Relaxed structures: Fd-3m C(100) on P-3m1 CaMg2N2(10-11)

8 cells of C(100) on 2 of CaMg2N2(10-11), with [001] along [1-210]; the film is strained by −1.0% and −4.9% in the plane and +0.8% along its normal. The learned potential PET-MAD placed the film on the substrate, for up to three pairs of terminations. DFT then relaxed up to 6 Å on each side of the interface, with the rest of the substrate held and the rest of the film rigid, and the same atoms of each slab alone.

The interface (C128Ca14H16Mg28N28), relaxed in r2SCAN+rVV10:
214
Lattice="3.5231 0 0 0 13.536 0 0 0 48" pbc="T T F"
Mg 3.519 2.345 6.814
Mg 1.758 9.113 6.814
N 1.759 3.3 7.35
N 3.521 10.068 7.35
Ca 0.004 5.347 7.452
Ca 1.766 12.115 7.452
N 3.52 0.382 7.785
N 1.759 7.15 7.785
Mg 1.758 1.321 8.443
Mg 3.519 8.089 8.443
Mg 1.762 3.795 9.398
Mg 0 10.563 9.398
N 0 4.746 10.065
N 1.762 11.514 10.065
Ca 1.761 6.635 10.267
Ca 3.522 13.403 10.267
N 1.761 1.786 10.479
N 0 8.554 10.479
Mg 3.523 2.745 11.098
Mg 1.761 9.514 11.098
Mg 0 5.176 12.145
Mg 1.762 11.944 12.145
N 1.762 6.132 12.801
N 0 12.9 12.801
Ca 1.762 1.266 12.98
Ca 0 8.034 12.98
N 0 3.167 13.159
N 1.762 9.935 13.159
Mg 1.762 4.124 13.815
Mg 0 10.892 13.815
Mg 1.762 6.551 14.868
Mg 0 13.319 14.868
N 1.762 0.74 15.524
N 0 7.508 15.524
Ca 0 2.641 15.703
Ca 1.762 9.409 15.703
N 1.762 4.543 15.882
N 0 11.311 15.882
Mg 0 5.5 16.538
Mg 1.762 12.268 16.538
Mg 1.762 1.159 17.591
Mg 0 7.927 17.591
N 0 2.115 18.248
N 1.762 8.883 18.248
Ca 1.762 4.017 18.427
Ca 0 10.785 18.427
N 0 5.918 18.606
N 1.762 12.686 18.606
Mg 0 0.107 19.262
Mg 1.762 6.875 19.262
Mg 3.506 2.526 20.328
Mg 1.773 9.302 20.33
N 1.744 3.486 20.936
N 0.011 10.278 20.95
Ca 3.501 5.408 21.144
Ca 1.778 12.194 21.156
N 3.504 0.518 21.349
N 1.777 7.288 21.323
Mg 1.737 1.448 22.041
Mg 0.02 8.199 22.013
Mg 1.715 3.939 22.967
Mg 0.044 10.71 22.992
N 3.489 4.905 23.579
N 1.795 11.663 23.648
N 0.07 8.727 24.013
N 1.684 2.006 24.074
Ca 1.754 6.654 24.055
Ca 3.498 13.456 24.114
Mg 1.829 9.664 24.618
Mg 3.451 3.007 24.681
C 3.042 3.756 26.85
C 3.032 0.365 26.861
C 2.022 2.76 26.889
C 2.012 6.15 26.875
C 3.012 7.129 26.896
C 1.997 9.524 26.88
C 3.014 10.51 26.925
C 2.021 12.915 26.883
C 2.521 1.558 27.607
C 0.758 3.248 27.586
C 2.521 4.943 27.596
C 0.755 6.643 27.579
C 2.515 8.333 27.615
C 0.755 10.028 27.599
C 2.516 11.716 27.621
C 0.757 13.402 27.579
C 1.585 0.766 28.533
C 3.46 2.352 28.533
C 1.586 4.153 28.529
C 3.453 5.738 28.53
C 1.577 7.537 28.537
C 3.451 9.122 28.544
C 1.573 10.924 28.549
C 3.456 12.51 28.539
C 2.522 3.253 29.403
C 2.516 6.636 29.407
C 2.514 10.02 29.412
C 2.519 13.407 29.409
C 0.758 1.559 29.465
C 0.757 4.945 29.462
C 0.756 8.33 29.47
C 0.752 11.717 29.474
C 3.394 0.712 30.334
C 1.645 2.412 30.332
C 3.393 4.095 30.332
C 1.642 5.794 30.333
C 3.392 7.479 30.334
C 1.641 9.179 30.337
C 3.39 10.862 30.337
C 1.643 12.564 30.336
C 2.517 1.561 31.23
C 0.756 3.253 31.23
C 2.517 4.945 31.23
C 0.756 6.637 31.23
C 2.517 8.329 31.23
C 0.756 10.021 31.23
C 2.517 11.713 31.23
C 0.756 13.405 31.23
C 1.637 0.715 32.127
C 3.398 2.407 32.127
C 1.637 4.099 32.127
C 3.398 5.791 32.127
C 1.637 7.483 32.127
C 3.398 9.175 32.127
C 1.637 10.867 32.127
C 3.398 12.559 32.127
C 0.756 1.561 33.023
C 2.517 3.253 33.023
C 0.756 4.945 33.023
C 2.517 6.637 33.023
C 0.756 8.329 33.023
C 2.517 10.021 33.023
C 0.756 11.713 33.023
C 2.517 13.405 33.023
C 3.398 0.715 33.92
C 1.637 2.407 33.92
C 3.398 4.099 33.92
C 1.637 5.791 33.92
C 3.398 7.483 33.92
C 1.637 9.175 33.92
C 3.398 10.867 33.92
C 1.637 12.559 33.92
C 2.517 1.561 34.816
C 0.756 3.253 34.816
C 2.517 4.945 34.816
C 0.756 6.637 34.816
C 2.517 8.329 34.816
C 0.756 10.021 34.816
C 2.517 11.713 34.816
C 0.756 13.405 34.816
C 1.637 0.715 35.713
C 3.398 2.407 35.713
C 1.637 4.099 35.713
C 3.398 5.791 35.713
C 1.637 7.483 35.713
C 3.398 9.175 35.713
C 1.637 10.867 35.713
C 3.398 12.559 35.713
C 0.756 1.56 36.606
C 2.517 3.252 36.606
C 0.756 4.944 36.606
C 2.517 6.636 36.606
C 0.756 8.328 36.606
C 2.517 10.02 36.606
C 0.756 11.712 36.606
C 2.517 13.404 36.606
C 3.398 0.714 37.501
C 1.637 2.406 37.501
C 3.398 4.098 37.501
C 1.637 5.79 37.501
C 3.398 7.482 37.501
C 1.637 9.174 37.501
C 3.398 10.866 37.501
C 1.637 12.558 37.501
C 2.517 1.56 38.391
C 0.755 3.252 38.391
C 2.517 4.944 38.391
C 0.755 6.636 38.391
C 2.517 8.328 38.391
C 0.755 10.02 38.391
C 2.517 11.712 38.391
C 0.755 13.404 38.391
C 1.631 0.716 39.295
C 3.393 2.408 39.295
C 1.631 4.1 39.295
C 3.393 5.792 39.295
C 1.631 7.484 39.295
C 3.393 9.176 39.295
C 1.631 10.868 39.295
C 3.393 12.56 39.295
C 0.855 1.661 40.139
C 2.616 3.353 40.139
C 0.855 5.045 40.139
C 2.616 6.737 40.139
C 0.855 8.429 40.139
C 2.616 10.121 40.139
C 0.855 11.813 40.139
C 2.616 13.505 40.139
H 3.257 0.742 40.396
H 1.495 2.434 40.396
H 3.257 4.126 40.396
H 1.495 5.818 40.396
H 3.257 7.51 40.396
H 1.495 9.202 40.396
H 3.257 10.894 40.396
H 1.495 12.586 40.396
H 0.641 1.35 41.164
H 2.402 3.042 41.164
H 0.641 4.734 41.164
H 2.402 6.426 41.164
H 0.641 8.118 41.164
H 2.402 9.81 41.164
H 0.641 11.502 41.164
H 2.402 13.194 41.164

The strained slab of Fd-3m C(100) alone (C128H16), relaxed in r2SCAN+rVV10:
144
Lattice="3.5231 0 0 0 13.536 0 0 0 28" pbc="T T F"
C 2.991 0.33 6.868
C 2.007 2.755 6.867
C 2.995 3.714 6.868
C 2.005 6.138 6.864
C 2.993 7.097 6.866
C 2.009 9.523 6.865
C 2.997 10.482 6.868
C 2.003 12.906 6.868
C 0.74 3.234 7.548
C 0.738 6.619 7.547
C 0.742 10.001 7.548
C 0.736 13.388 7.548
C 2.5 1.543 7.575
C 2.5 4.928 7.574
C 2.5 8.31 7.574
C 2.501 11.694 7.575
C 1.558 0.753 8.505
C 3.439 2.335 8.505
C 1.56 4.137 8.505
C 3.441 5.717 8.506
C 1.558 7.521 8.506
C 3.439 9.103 8.505
C 1.561 10.903 8.507
C 3.443 12.484 8.507
C 0.736 1.543 9.438
C 2.499 3.234 9.374
C 0.739 4.927 9.44
C 2.501 6.62 9.373
C 0.734 8.311 9.438
C 2.499 10.001 9.378
C 0.74 11.693 9.44
C 2.501 13.388 9.371
C 3.374 0.692 10.301
C 1.624 2.392 10.301
C 3.374 4.076 10.301
C 1.627 5.779 10.301
C 3.374 7.46 10.302
C 1.622 9.159 10.301
C 3.374 10.844 10.302
C 1.627 12.547 10.3
C 2.5 1.543 11.196
C 0.738 3.235 11.196
C 2.5 4.927 11.196
C 0.738 6.619 11.196
C 2.5 8.311 11.196
C 0.738 10.003 11.196
C 2.5 11.695 11.196
C 0.738 13.387 11.196
C 1.619 0.697 12.092
C 3.381 2.389 12.092
C 1.619 4.081 12.092
C 3.381 5.773 12.092
C 1.619 7.465 12.092
C 3.381 9.157 12.092
C 1.619 10.849 12.092
C 3.381 12.541 12.092
C 0.738 1.543 12.989
C 2.5 3.235 12.989
C 0.738 4.927 12.989
C 2.5 6.619 12.989
C 0.738 8.311 12.989
C 2.5 10.003 12.989
C 0.738 11.695 12.989
C 2.5 13.387 12.989
C 3.381 0.697 13.885
C 1.619 2.389 13.885
C 3.381 4.081 13.885
C 1.619 5.773 13.885
C 3.381 7.465 13.885
C 1.619 9.157 13.885
C 3.381 10.849 13.885
C 1.619 12.541 13.885
C 2.5 1.543 14.782
C 0.738 3.235 14.782
C 2.5 4.927 14.782
C 0.738 6.619 14.782
C 2.5 8.311 14.782
C 0.738 10.003 14.782
C 2.5 11.695 14.782
C 0.738 13.387 14.782
C 1.619 0.697 15.678
C 3.381 2.389 15.678
C 1.619 4.081 15.678
C 3.381 5.773 15.678
C 1.619 7.465 15.678
C 3.381 9.157 15.678
C 1.619 10.849 15.678
C 3.381 12.541 15.678
C 0.738 1.542 16.571
C 2.5 3.234 16.571
C 0.738 4.926 16.571
C 2.5 6.618 16.571
C 0.738 8.31 16.571
C 2.5 10.002 16.571
C 0.738 11.694 16.571
C 2.5 13.386 16.571
C 3.381 0.696 17.466
C 1.619 2.388 17.466
C 3.381 4.08 17.466
C 1.619 5.772 17.466
C 3.381 7.464 17.466
C 1.619 9.156 17.466
C 3.381 10.848 17.466
C 1.619 12.54 17.466
C 2.499 1.541 18.356
C 0.737 3.233 18.356
C 2.499 4.925 18.356
C 0.737 6.617 18.356
C 2.499 8.309 18.356
C 0.737 10.001 18.356
C 2.499 11.693 18.356
C 0.737 13.385 18.356
C 1.613 0.697 19.26
C 3.375 2.389 19.26
C 1.613 4.081 19.26
C 3.375 5.773 19.26
C 1.613 7.465 19.26
C 3.375 9.157 19.26
C 1.613 10.849 19.26
C 3.375 12.541 19.26
C 0.837 1.643 20.104
C 2.599 3.335 20.104
C 0.837 5.027 20.104
C 2.599 6.719 20.104
C 0.837 8.411 20.104
C 2.599 10.103 20.104
C 0.837 11.795 20.104
C 2.599 13.487 20.104
H 3.239 0.723 20.361
H 1.478 2.415 20.361
H 3.239 4.107 20.361
H 1.478 5.799 20.361
H 3.239 7.491 20.361
H 1.478 9.183 20.361
H 3.239 10.875 20.361
H 1.478 12.567 20.361
H 0.623 1.331 21.129
H 2.385 3.023 21.129
H 0.623 4.715 21.129
H 2.385 6.407 21.129
H 0.623 8.099 21.129
H 2.385 9.791 21.129
H 0.623 11.483 21.129
H 2.385 13.175 21.129
